Relaxed structures from a DFT study of tBuCOOH adsorbed on amorphous SiO2 with 2.1 OSiMe3 and 2.1 OH per nm²

They can include metastable forms and reference structures, such as a clean host or a free molecule. Learned potentials proposed many of the starting structures, and made any amorphous part.

A slab (C14H46O62Si32), relaxed in r2SCAN+rVV10 with the first 34 atoms held:
154
Lattice="12.0481 0 0 -0.1842 12.0409 0 0 0 35" pbc="T T F"
H 6.495 8.504 5
H 1.397 2.37 5.221
H 5.891 4.253 5.189
H 11.44 11.547 5.236
O 0.269 11.591 5.618
O 0.771 2.226 5.933
O 8.161 3.645 6.092
H 10.633 4.226 6.212
Si 6.606 3.958 6.436
Si 6.571 8.685 6.449
Si 0.771 0.764 6.654
O 7.192 10.182 6.744
H 2.94 4.14 6.884
Si 9.444 3.98 7.027
O 5.941 2.668 7.147
O 7.549 7.546 7.092
O 5.076 8.57 7.086
O 2.237 0.405 7.21
O 6.488 5.182 7.481
O 9.145 0.083 7.704
O 11.695 0.874 7.784
O 9.067 5.368 7.81
O 3.884 10.753 7.875
O 9.703 2.679 7.951
Si 7.654 6.183 7.968
Si 7.948 10.878 8
Si 3.326 0.06 8.346
Si 10.2 1.178 8.301
Si 4.285 9.267 8.312
O 8.806 9.659 8.647
O 2.967 8.441 8.835
O 6.863 11.426 9.101
O 5.329 9.28 9.562
O 2.308 11.819 9.685
Si 3.02 4.295 8.329
O 3.029 5.891 8.453
O 4.471 1.163 8.66
Si 5.364 2.512 8.663
O 4.388 3.745 8.991
O 1.812 3.592 9.152
O 7.318 6.416 9.536
Si 2.849 7.016 9.566
O 6.541 2.612 9.785
O 10.34 1.095 9.906
Si 9.201 9.476 10.217
O 1.399 6.767 10.254
O 11.74 3.265 10.547
O 10.675 10.016 10.529
O 4.13 7.03 10.578
Si 1.308 3.31 10.669
O 9.01 7.955 10.703
Si 7.107 11.474 10.71
O 9.044 3.175 10.762
Si 10.458 2.362 10.923
Si 4.96 8.401 10.909
Si 7.611 2.436 10.987
Si 7.662 7.088 10.957
Si 1.998 0.283 11.135
O 7.93 0.857 11.087
O 8.176 10.351 11.091
O 1.965 1.917 11.219
O 0.317 11.809 11.376
O 6.408 7.995 11.488
O 1.712 4.572 11.638
Si 1.171 6.114 11.729
O 5.856 11.262 11.716
Si 11.386 10.626 11.848
O 3.977 9.249 11.866
O 7.94 6.059 12.169
O 11.715 6.111 12.341
O 2.744 11.609 12.26
O 10.712 1.863 12.426
O 0.185 9.372 12.431
O 7.105 2.818 12.481
O 1.949 7.201 12.67
O 10.342 11.311 12.903
Si 3.357 10.271 12.956
Si 1.15 8.456 13.363
Si 5.944 11.263 13.359
Si 10.285 0.77 13.537
Si 8.265 6.47 13.717
Si 7.327 1.91 13.827
H 4.478 4.009 13.755
O 9.752 7.114 13.781
H 7.163 8.475 13.825
O 7.161 10.313 13.825
O 6.22 0.741 13.877
O 8.756 1.162 13.929
Si 11.244 6.518 13.865
O 2.283 9.479 13.886
O 4.538 10.723 13.942
H 4.027 2.32 14.025
O 7.221 7.605 14.271
O 0.173 7.72 14.424
C 4.202 3.278 14.52
H 1.931 0.048 14.567
H 7.706 4.435 14.73
O 8.245 5.244 14.732
O 11.36 5.248 14.83
H 7.386 10.31 14.794
O 11.177 0.935 14.857
H 3.254 3.606 14.955
O 7.006 2.896 15.07
H 11.201 9.881 15.11
C 1.755 0.22 15.629
Si 5.516 3.156 15.832
H 2.131 1.22 15.86
H 7.227 7.962 15.877
Si 11.991 0.091 16.032
H 5.778 5.613 16.067
C 11.155 10.393 16.071
H 2.174 11.54 16.186
H 10.062 2.881 16.279
H 1.225 3.421 16.302
O 7.609 10.249 16.4
H 10.103 10.412 16.371
H 5.163 0.791 16.467
Si 11.368 4.98 16.471
H 1.782 5.075 16.578
C 5.681 4.765 16.748
H 9.06 4.24 16.797
H 11.7 9.784 16.796
C 10.036 3.768 16.914
C 1.026 4.337 16.863
O 7.237 8.086 16.871
C 5.222 1.742 17.002
H 10.108 7.035 17.024
H 11.848 7.324 17.143
C 7.452 9.341 17.208
C 11.058 6.598 17.345
H 6.55 4.772 17.409
H 4.791 4.931 17.361
H 4.285 1.88 17.547
C 11.662 0.857 17.696
H 6.03 1.674 17.735
H 0.019 1.865 17.782
H 10.592 0.904 17.911
H 1.152 4.119 17.926
H 10.143 3.445 17.952
H 11.001 6.446 18.427
H 0.083 0.24 18.469
H 7.197 11.714 18.536
H 8.882 11.207 18.645
C 7.465 9.566 18.71
H 5.323 9.977 18.755
H 5.736 8.273 19.02
H 9.462 8.739 18.985
C 7.874 11.004 19.01
H 8.164 7.552 19.169
C 6.041 9.3 19.224
C 8.448 8.586 19.362
H 7.858 11.169 20.089
H 6.011 9.466 20.302
H 8.457 8.751 20.442

A slab (C14H46O62Si32), relaxed in r2SCAN+rVV10 with the first 34 atoms held:
154
Lattice="12.0481 0 0 -0.1842 12.0409 0 0 0 35" pbc="T T F"
H 6.495 8.504 5
H 1.397 2.37 5.221
H 5.891 4.253 5.189
H 11.44 11.547 5.236
O 0.269 11.591 5.618
O 0.771 2.226 5.933
O 8.161 3.645 6.092
H 10.633 4.226 6.212
Si 6.606 3.958 6.436
Si 6.571 8.685 6.449
Si 0.771 0.764 6.654
O 7.192 10.182 6.744
H 2.94 4.14 6.884
Si 9.444 3.98 7.027
O 5.941 2.668 7.147
O 7.549 7.546 7.092
O 5.076 8.57 7.086
O 2.237 0.405 7.21
O 6.488 5.182 7.481
O 9.145 0.083 7.704
O 11.695 0.874 7.784
O 9.067 5.368 7.81
O 3.884 10.753 7.875
O 9.703 2.679 7.951
Si 7.654 6.183 7.968
Si 7.948 10.878 8
Si 3.326 0.06 8.346
Si 10.2 1.178 8.301
Si 4.285 9.267 8.312
O 8.806 9.659 8.647
O 2.967 8.441 8.835
O 6.863 11.426 9.101
O 5.329 9.28 9.562
O 2.308 11.819 9.685
Si 3.014 4.296 8.332
O 3.027 5.892 8.456
O 4.474 1.16 8.66
Si 5.365 2.512 8.665
O 4.381 3.739 8.992
O 1.8 3.608 9.162
O 7.314 6.452 9.522
Si 2.86 7.019 9.57
O 6.542 2.613 9.789
O 10.34 1.099 9.907
Si 9.194 9.471 10.213
O 1.42 6.784 10.277
O 10.673 10.024 10.465
O 11.738 3.26 10.58
O 4.143 7.027 10.577
Si 1.306 3.32 10.682
O 9.012 7.963 10.732
Si 7.097 11.483 10.703
O 9.043 3.163 10.805
Si 10.457 2.349 10.946
Si 4.977 8.393 10.916
Si 7.603 2.431 11.003
Si 7.673 7.069 10.965
Si 2.004 0.297 11.133
O 7.944 0.852 11.071
O 8.158 10.342 11.106
O 1.982 1.93 11.219
O 0.31 11.843 11.35
O 6.415 7.961 11.515
O 1.708 4.581 11.654
Si 1.179 6.127 11.745
O 5.84 11.295 11.703
Si 11.407 10.622 11.773
O 3.984 9.245 11.865
O 7.997 5.94 12.058
O 11.711 6.158 12.32
O 0.257 9.384 12.299
O 2.747 11.617 12.256
O 10.727 1.812 12.438
O 7.056 2.77 12.493
O 1.942 7.198 12.723
O 10.31 11.239 12.818
Si 3.357 10.276 12.947
Si 1.141 8.498 13.331
H 7.862 10.135 13.276
Si 5.932 11.268 13.35
Si 10.263 0.686 13.495
Si 8.423 5.971 13.629
Si 7.321 1.862 13.832
O 9.727 6.925 13.839
O 6.169 0.737 13.899
O 8.722 1.052 13.858
Si 11.29 6.539 13.867
O 2.265 9.515 13.879
O 7.135 10.332 13.876
O 4.543 10.707 13.939
H 4.206 3.456 13.979
H 5.259 4.874 14.005
O 8.878 4.501 14.106
O 0.073 7.87 14.369
O 7.185 6.593 14.467
C 4.679 4.193 14.632
H 8.278 4.009 14.691
O 11.134 0.728 14.838
O 11.69 5.328 14.825
H 5.556 7.349 14.94
O 7.132 2.789 15.145
H 3.883 4.777 15.104
H 7.39 7.164 15.259
H 10.404 9.664 15.264
O 5.032 7.902 15.56
H 8.924 10.52 15.71
H 0.411 2.586 15.752
H 1.918 3.499 15.8
Si 5.75 3.376 15.917
H 1.11 10.854 15.901
H 4.527 1.219 15.989
C 9.956 10.321 16.013
H 3.731 10.213 16.226
C 0.964 3.344 16.311
Si 10.939 11.882 16.254
Si -0.001 4.929 16.389
H 1.944 6.449 16.548
O 7.05 8.13 16.516
C 5.856 8.396 16.48
H 1.453 0.36 16.735
C 4.86 1.956 16.722
H 6.082 11.115 16.745
C 0.662 11.496 16.664
H 9.822 3.962 16.834
H 6.944 5.381 16.769
H 9.909 9.758 16.95
C 1.036 6.288 17.137
H 3.127 8.791 17.077
H 9.317 1.197 17.247
C 6.37 4.561 17.205
H 0.496 7.236 17.172
C 3.772 9.667 17.167
H 3.979 2.322 17.257
H 1.177 2.95 17.308
C 10.434 4.737 17.3
H 9.865 5.671 17.275
H 5.502 1.449 17.446
C 5.204 9.281 17.524
C 10.322 0.899 17.562
H 0.733 10.967 17.618
C 6.074 10.535 17.671
H 10.893 1.808 17.756
H 5.532 5 17.753
H 7.009 4.049 17.929
H 7.102 10.271 17.921
H 3.369 10.308 17.954
H 1.34 6.033 18.156
H 10.583 4.466 18.348
H 10.228 0.351 18.503
H 5.665 11.165 18.464
H 4.615 7.577 18.754
C 5.225 8.479 18.837
H 6.243 8.192 19.102
H 4.811 9.094 19.638

A slab (C14H46O62Si32), relaxed in r2SCAN+rVV10 with the first 34 atoms held:
154
Lattice="12.0481 0 0 -0.1842 12.0409 0 0 0 35" pbc="T T F"
H 6.495 8.504 5
H 1.397 2.37 5.221
H 5.891 4.253 5.189
H 11.44 11.547 5.236
O 0.269 11.591 5.618
O 0.771 2.226 5.933
O 8.161 3.645 6.092
H 10.633 4.226 6.212
Si 6.606 3.958 6.436
Si 6.571 8.685 6.449
Si 0.771 0.764 6.654
O 7.192 10.182 6.744
H 2.94 4.14 6.884
Si 9.444 3.98 7.027
O 5.941 2.668 7.147
O 7.549 7.546 7.092
O 5.076 8.57 7.086
O 2.237 0.405 7.21
O 6.488 5.182 7.481
O 9.145 0.083 7.704
O 11.695 0.874 7.784
O 9.067 5.368 7.81
O 3.884 10.753 7.875
O 9.703 2.679 7.951
Si 7.654 6.183 7.968
Si 7.948 10.878 8
Si 3.326 0.06 8.346
Si 10.2 1.178 8.301
Si 4.285 9.267 8.312
O 8.806 9.659 8.647
O 2.967 8.441 8.835
O 6.863 11.426 9.101
O 5.329 9.28 9.562
O 2.308 11.819 9.685
Si 3.016 4.296 8.331
O 3.024 5.893 8.449
O 4.473 1.162 8.66
Si 5.365 2.513 8.665
O 4.386 3.744 8.991
O 1.809 3.601 9.164
O 7.32 6.428 9.532
Si 2.855 7.016 9.567
O 6.541 2.613 9.793
O 10.34 1.093 9.907
Si 9.204 9.473 10.211
O 1.413 6.776 10.268
O 10.686 10.012 10.484
O 11.742 3.254 10.568
O 4.144 7.021 10.568
Si 1.309 3.316 10.684
O 9.008 7.963 10.717
Si 7.103 11.481 10.7
O 9.047 3.167 10.787
Si 10.46 2.351 10.937
Si 4.964 8.393 10.908
Si 7.609 2.434 11
Si 7.665 7.08 10.963
Si 2.013 0.288 11.143
O 7.939 0.854 11.079
O 8.178 10.356 11.099
O 1.978 1.923 11.223
O 0.324 11.822 11.38
O 6.412 7.991 11.496
O 1.699 4.58 11.654
Si 1.173 6.129 11.745
O 5.846 11.28 11.695
O 3.963 9.244 11.844
Si 11.404 10.612 11.803
O 7.958 6.027 12.142
O 11.707 6.164 12.326
O 2.768 11.618 12.265
O 10.716 1.831 12.438
O 0.223 9.373 12.37
O 7.099 2.789 12.499
O 1.95 7.203 12.701
O 10.291 11.255 12.824
Si 3.365 10.264 12.948
Si 5.949 11.243 13.34
Si 1.153 8.476 13.36
H 8.014 10.373 13.382
Si 10.273 0.706 13.505
Si 8.292 6.361 13.713
Si 7.322 1.869 13.838
H 4.277 3.659 13.79
O 9.735 7.102 13.783
O 7.16 10.268 13.823
O 6.202 0.711 13.877
O 8.733 1.068 13.89
Si 11.249 6.558 13.863
O 2.277 9.509 13.884
O 4.58 10.65 13.93
H 5.337 5.06 14.001
H 7.094 8.272 13.989
O 7.164 7.365 14.33
O 0.126 7.808 14.41
C 4.707 4.34 14.53
O 8.442 5.055 14.607
H 7.852 4.291 14.705
O 11.163 0.749 14.832
O 11.465 5.297 14.807
H 3.899 4.918 14.984
O 7.075 2.827 15.11
H 10.514 9.672 15.18
H 0.506 2.596 15.593
H 1.872 3.71 15.713
H 1.276 10.917 15.727
H 4.349 1.328 15.753
Si 5.662 3.432 15.841
H 9.069 10.484 15.803
H 6.391 7.747 15.886
C 10.129 10.289 15.994
C 0.945 3.391 16.198
Si 11.091 11.868 16.224
O 4.129 7.343 16.297
Si 11.83 4.832 16.359
H 1.599 0.439 16.538
C 4.711 1.996 16.537
C 0.848 11.546 16.511
H 3.832 10.649 16.575
H 9.702 3.599 16.673
O 6.127 8.301 16.654
H 6.86 5.379 16.782
H 1.565 6.507 16.764
C 4.821 8.136 16.899
H 10.182 9.688 16.907
H 3.844 2.359 17.096
H 5.328 1.41 17.221
H 1.207 2.975 17.175
C 10.235 4.388 17.207
C 6.251 4.567 17.184
H 9.575 5.258 17.24
C 0.62 6.236 17.241
H 5.473 10.763 17.225
H -0.006 7.131 17.27
H 9.502 1.084 17.407
H 2.249 8.834 17.453
C 4.44 10.511 17.47
H 1.005 11.033 17.463
C 10.536 0.802 17.623
H 5.392 5.016 17.689
H 11.097 1.717 17.819
H 6.85 4.033 17.925
C 4.334 9.073 17.997
H 10.407 4.055 18.233
H 4.082 11.205 18.234
H 0.84 5.953 18.275
C 2.884 8.748 18.334
H 10.534 0.206 18.539
H 2.786 7.73 18.713
H 6.254 9.168 19.023
H 2.522 9.439 19.099
C 5.219 8.908 19.239
H 5.191 7.881 19.609
H 4.853 9.563 20.033

A slab (C14H46O62Si32), relaxed in r2SCAN+rVV10 with the first 34 atoms held:
154
Lattice="12.0481 0 0 -0.1842 12.0409 0 0 0 35" pbc="T T F"
H 6.495 8.504 5
H 1.397 2.37 5.221
H 5.891 4.253 5.189
H 11.44 11.547 5.236
O 0.269 11.591 5.618
O 0.771 2.226 5.933
O 8.161 3.645 6.092
H 10.633 4.226 6.212
Si 6.606 3.958 6.436
Si 6.571 8.685 6.449
Si 0.771 0.764 6.654
O 7.192 10.182 6.744
H 2.94 4.14 6.884
Si 9.444 3.98 7.027
O 5.941 2.668 7.147
O 7.549 7.546 7.092
O 5.076 8.57 7.086
O 2.237 0.405 7.21
O 6.488 5.182 7.481
O 9.145 0.083 7.704
O 11.695 0.874 7.784
O 9.067 5.368 7.81
O 3.884 10.753 7.875
O 9.703 2.679 7.951
Si 7.654 6.183 7.968
Si 7.948 10.878 8
Si 3.326 0.06 8.346
Si 10.2 1.178 8.301
Si 4.285 9.267 8.312
O 8.806 9.659 8.647
O 2.967 8.441 8.835
O 6.863 11.426 9.101
O 5.329 9.28 9.562
O 2.308 11.819 9.685
Si 3.014 4.298 8.332
O 3.026 5.894 8.458
O 4.473 1.16 8.66
Si 5.364 2.512 8.664
O 4.38 3.74 8.992
O 1.799 3.611 9.161
O 7.315 6.454 9.52
Si 2.86 7.02 9.573
O 6.541 2.613 9.789
O 10.338 1.099 9.906
Si 9.192 9.47 10.213
O 1.419 6.787 10.279
O 10.671 10.026 10.465
O 11.736 3.261 10.573
O 4.143 7.028 10.579
Si 1.303 3.322 10.68
O 9.014 7.963 10.732
Si 7.098 11.483 10.702
O 9.041 3.164 10.8
Si 10.455 2.352 10.941
Si 4.981 8.392 10.917
Si 7.601 2.432 11.002
Si 7.677 7.065 10.966
Si 2 0.301 11.129
O 7.943 0.853 11.071
O 8.158 10.342 11.108
O 1.983 1.934 11.217
O 0.303 11.856 11.338
O 6.42 7.964 11.513
O 1.699 4.582 11.655
Si 1.172 6.128 11.746
O 5.84 11.294 11.702
Si 11.409 10.63 11.767
O 3.984 9.247 11.863
O 8.009 5.932 12.048
O 11.702 6.165 12.319
O 0.274 9.399 12.285
O 2.733 11.616 12.257
O 10.728 1.817 12.433
O 7.056 2.771 12.491
O 1.934 7.197 12.726
O 10.319 11.241 12.823
Si 3.354 10.278 12.942
Si 1.137 8.502 13.323
H 7.825 10.09 13.253
Si 5.929 11.274 13.349
Si 10.266 0.692 13.49
Si 8.418 5.945 13.626
Si 7.326 1.866 13.83
O 9.709 6.924 13.844
O 6.173 0.742 13.897
O 8.727 1.053 13.859
Si 11.274 6.551 13.863
O 2.269 9.509 13.882
O 7.141 10.349 13.88
O 4.537 10.715 13.935
H 4.265 3.491 13.986
O 8.918 4.472 14.066
H 5.208 4.979 14.195
O 7.149 6.495 14.447
O 0.055 7.889 14.356
H 8.336 3.998 14.681
C 4.667 4.192 14.723
O 11.145 0.744 14.831
O 11.69 5.352 14.831
O 7.143 2.789 15.146
H 3.816 4.661 15.228
H 5.514 8.479 15.176
H 10.476 9.681 15.242
H 7.295 7.001 15.27
H 0.399 2.627 15.803
H 9.011 10.492 15.799
H 1.204 10.936 15.836
H 4.521 1.182 15.939
H 1.892 3.557 15.887
H 3.922 8.454 15.937
Si 5.762 3.329 15.951
C 10.065 10.315 16.03
H 5.029 7.084 16.146
C 4.968 8.172 16.068
Si 11.014 11.904 16.242
C 0.927 3.393 16.374
Si -0.065 4.963 16.407
H 6.039 10.747 16.382
C 0.758 11.565 16.611
H 1.52 0.449 16.664
C 4.892 1.866 16.704
H 1.852 6.51 16.664
H 9.773 3.936 16.796
O 7.64 7.768 16.789
H 6.946 5.3 16.885
H 10.108 9.734 16.957
H 4.381 10.652 16.974
H 9.741 5.658 17.179
C 0.913 6.344 17.198
H 0.358 7.285 17.184
C 5.413 10.377 17.197
H 9.374 1.154 17.282
H 4.038 2.205 17.297
C 6.389 4.454 17.29
C 10.341 4.746 17.259
C 5.514 8.849 17.32
H 5.556 1.306 17.366
H 1.119 3.007 17.378
C 6.973 8.49 17.503
C 10.393 0.887 17.575
H 0.868 11.043 17.566
H 10.938 1.813 17.765
H 5.554 4.85 17.874
H 7.046 3.912 17.975
H 5.718 10.867 18.122
H 1.156 6.108 18.238
H 10.457 4.513 18.32
H 3.678 8.624 18.419
H 10.334 0.332 18.515
C 4.733 8.378 18.557
H 8.449 8.788 18.602
O 7.521 9.065 18.589
H 4.812 7.296 18.683
H 5.089 8.863 19.465

A slab (C14H46O62Si32), relaxed in r2SCAN+rVV10 with the first 34 atoms held:
154
Lattice="12.0481 0 0 -0.1842 12.0409 0 0 0 35" pbc="T T F"
H 6.495 8.504 5
H 1.397 2.37 5.221
H 5.891 4.253 5.189
H 11.44 11.547 5.236
O 0.269 11.591 5.618
O 0.771 2.226 5.933
O 8.161 3.645 6.092
H 10.633 4.226 6.212
Si 6.606 3.958 6.436
Si 6.571 8.685 6.449
Si 0.771 0.764 6.654
O 7.192 10.182 6.744
H 2.94 4.14 6.884
Si 9.444 3.98 7.027
O 5.941 2.668 7.147
O 7.549 7.546 7.092
O 5.076 8.57 7.086
O 2.237 0.405 7.21
O 6.488 5.182 7.481
O 9.145 0.083 7.704
O 11.695 0.874 7.784
O 9.067 5.368 7.81
O 3.884 10.753 7.875
O 9.703 2.679 7.951
Si 7.654 6.183 7.968
Si 7.948 10.878 8
Si 3.326 0.06 8.346
Si 10.2 1.178 8.301
Si 4.285 9.267 8.312
O 8.806 9.659 8.647
O 2.967 8.441 8.835
O 6.863 11.426 9.101
O 5.329 9.28 9.562
O 2.308 11.819 9.685
Si 3.012 4.297 8.332
O 3.025 5.894 8.454
O 4.474 1.16 8.661
Si 5.366 2.513 8.667
O 4.379 3.739 8.991
O 1.797 3.616 9.166
O 7.331 6.441 9.532
Si 2.86 7.018 9.571
O 6.539 2.617 9.798
O 10.342 1.095 9.907
Si 9.207 9.476 10.206
O 1.421 6.781 10.282
O 10.688 10.037 10.43
O 11.739 3.252 10.591
O 4.149 7.022 10.571
Si 1.307 3.322 10.687
O 9.024 7.969 10.726
Si 7.104 11.476 10.701
O 9.046 3.158 10.81
Si 4.977 8.392 10.91
Si 10.459 2.341 10.953
Si 7.604 2.428 11.01
Si 7.685 7.077 10.971
Si 2.021 0.305 11.136
O 7.939 0.849 11.071
O 8.18 10.351 11.101
O 1.994 1.937 11.217
O 0.329 11.848 11.368
O 6.42 7.976 11.508
O 1.701 4.582 11.662
Si 11.415 10.622 11.747
O 5.854 11.267 11.706
Si 1.178 6.128 11.753
O 3.97 9.245 11.842
O 8.001 6.004 12.12
O 11.714 6.17 12.341
O 0.259 9.371 12.251
O 2.784 11.64 12.252
O 10.722 1.799 12.446
O 7.08 2.762 12.509
O 1.949 7.203 12.721
O 10.302 11.217 12.789
Si 3.373 10.284 12.931
Si 1.15 8.515 13.295
H 7.968 10.249 13.348
Si 5.953 11.223 13.354
Si 10.265 0.656 13.492
Si 8.351 6.171 13.715
Si 7.324 1.836 13.841
O 9.742 7.01 13.843
O 2.259 9.541 13.847
O 7.143 10.24 13.85
O 6.193 0.692 13.893
O 8.726 1.019 13.862
Si 11.284 6.571 13.883
O 4.57 10.648 13.936
H 4.276 3.541 13.983
H 5.201 5.029 14.248
H 6.979 7.875 14.274
O 8.679 4.76 14.387
O 0.084 7.916 14.357
O 7.158 6.951 14.485
H 8.022 4.129 14.726
C 4.664 4.219 14.748
O 11.139 0.656 14.828
O 11.699 5.404 14.876
O 7.117 2.771 15.138
H 10.326 9.649 15.178
H 1.819 3.324 15.26
H 3.809 4.665 15.266
H 0.289 2.454 15.399
H 2.41 7.355 15.544
H 1.17 10.781 15.708
C 0.96 3.142 15.911
H 8.935 10.493 15.867
H 4.497 1.212 15.992
Si 5.755 3.343 15.972
C 9.992 10.257 16.021
Si 11.023 11.793 16.235
Si 0.139 4.745 16.311
H 0.243 7.912 16.275
C 0.757 11.365 16.533
H 1.557 0.219 16.646
C 2.607 7.556 16.597
C 4.892 1.893 16.748
H 2.683 8.633 16.745
H 1.33 2.657 16.817
H 9.907 4.026 16.784
H 6.908 5.38 16.76
H 3.562 7.091 16.835
H 10.064 9.633 16.917
O 1.361 5.596 17
C 6.432 4.519 17.236
O 0.269 7.642 17.205
C 10.651 4.605 17.337
H 9.5 1.135 17.362
H 5.564 1.326 17.397
H 4.055 2.243 17.358
C 1.481 6.951 17.426
H 0.858 10.764 17.441
H 10.232 5.596 17.524
C 10.516 0.81 17.599
H 11.123 1.703 17.758
H 7.167 4.035 17.883
H 5.624 4.895 17.869
H 10.821 4.122 18.299
H 10.479 0.256 18.54
H 2.997 5.195 18.851
H 3.918 6.709 18.93
C 1.745 6.969 18.958
H 2.721 8.927 18.971
H 0.972 8.979 19.248
C 3.024 6.195 19.287
H 0.508 5.249 19.446
H 11.673 6.783 19.426
C 1.883 8.414 19.446
C 0.572 6.31 19.687
H 3.119 6.092 20.37
H 2.062 8.419 20.523
H 0.716 6.401 20.765

A slab (C9H36O60Si32), relaxed in r2SCAN+rVV10 with the first 34 atoms held:
137
Lattice="12.0481 0 0 -0.1842 12.0409 0 0 0 31" pbc="T T F"
H 6.495 8.504 5
H 1.397 2.37 5.221
H 5.891 4.253 5.189
H 11.44 11.547 5.236
O 0.269 11.591 5.618
O 0.771 2.226 5.933
O 8.161 3.645 6.092
H 10.633 4.226 6.212
Si 6.606 3.958 6.436
Si 6.571 8.685 6.449
Si 0.771 0.764 6.654
O 7.192 10.182 6.744
H 2.94 4.14 6.884
Si 9.444 3.98 7.027
O 5.941 2.668 7.147
O 7.549 7.546 7.092
O 5.076 8.57 7.086
O 2.237 0.405 7.21
O 6.488 5.182 7.481
O 9.145 0.083 7.704
O 11.695 0.874 7.784
O 9.067 5.368 7.81
O 3.884 10.753 7.875
O 9.703 2.679 7.951
Si 7.654 6.183 7.968
Si 7.948 10.878 8
Si 3.326 0.06 8.346
Si 10.2 1.178 8.301
Si 4.285 9.267 8.312
O 8.806 9.659 8.647
O 2.967 8.441 8.835
O 6.863 11.426 9.101
O 5.329 9.28 9.562
O 2.308 11.819 9.685
Si 3.015 4.296 8.332
O 3.018 5.893 8.457
O 4.473 1.162 8.66
Si 5.365 2.513 8.666
O 4.385 3.744 8.99
O 1.807 3.601 9.162
O 7.318 6.44 9.528
Si 2.853 7.018 9.572
O 6.538 2.611 9.797
O 10.339 1.094 9.907
Si 9.204 9.473 10.21
O 1.412 6.782 10.279
O 10.682 10.023 10.472
O 11.74 3.257 10.567
O 4.142 7.024 10.573
Si 1.308 3.317 10.681
O 9.011 7.964 10.719
Si 7.102 11.477 10.701
O 9.044 3.164 10.789
Si 10.458 2.352 10.937
Si 4.968 8.395 10.91
Si 7.607 2.429 11.004
Si 7.668 7.08 10.964
Si 2.012 0.293 11.139
O 7.939 0.849 11.079
O 8.177 10.352 11.103
O 1.982 1.927 11.222
O 0.321 11.833 11.369
O 6.412 7.987 11.504
O 1.7 4.579 11.653
O 5.847 11.266 11.697
Si 1.169 6.125 11.751
O 3.963 9.244 11.847
Si 11.406 10.62 11.788
O 7.967 6.006 12.116
O 11.706 6.151 12.339
O 0.234 9.376 12.332
O 2.762 11.621 12.264
O 10.721 1.829 12.435
O 7.095 2.772 12.505
O 1.943 7.197 12.715
O 10.306 11.253 12.825
Si 3.36 10.268 12.946
Si 1.141 8.485 13.343
H 7.963 10.251 13.325
Si 5.949 11.222 13.343
Si 10.286 0.705 13.505
H 4.242 3.196 13.715
Si 8.306 6.242 13.705
Si 7.332 1.849 13.839
H 5.139 4.719 13.785
O 9.716 7.054 13.797
O 7.143 10.236 13.836
O 6.215 0.69 13.878
O 8.748 1.062 13.898
Si 11.244 6.559 13.871
O 2.267 9.51 13.878
O 4.566 10.657 13.934
H 6.99 8.011 14.21
C 4.577 3.996 14.382
O 8.584 4.852 14.439
O 7.131 7.083 14.435
O 0.098 7.839 14.391
H 7.926 4.204 14.735
O 11.188 0.758 14.825
H 3.687 4.509 14.755
O 11.519 5.33 14.847
O 7.066 2.788 15.126
H 10.565 9.674 15.219
H 9.09 10.498 15.742
H 0.491 2.679 15.798
Si 5.608 3.345 15.789
H 1.292 10.996 15.781
H 4.514 1.131 15.965
H 1.857 3.777 15.991
C 10.137 10.31 15.996
Si 11.08 11.898 16.232
C 0.893 3.485 16.415
Si 11.774 4.934 16.436
H 6.519 5.552 16.439
C 0.831 11.588 16.575
H 1.568 0.485 16.658
C 4.782 1.928 16.661
H 9.653 3.687 16.7
H 1.447 6.675 16.845
H 10.143 9.735 16.926
C 6.093 4.694 16.965
H 3.864 2.27 17.148
C 10.14 4.515 17.219
H 9.465 5.372 17.172
H 9.435 1.1 17.33
C 0.501 6.388 17.308
H 11.894 7.262 17.284
H 5.43 1.504 17.432
H 1.074 3.094 17.419
H 5.218 5.046 17.517
H 0.961 11.039 17.511
C 10.466 0.847 17.59
H 6.826 4.338 17.692
H 10.999 1.778 17.785
H 10.265 4.238 18.269
H 0.699 6.147 18.356
H 10.443 0.271 18.519
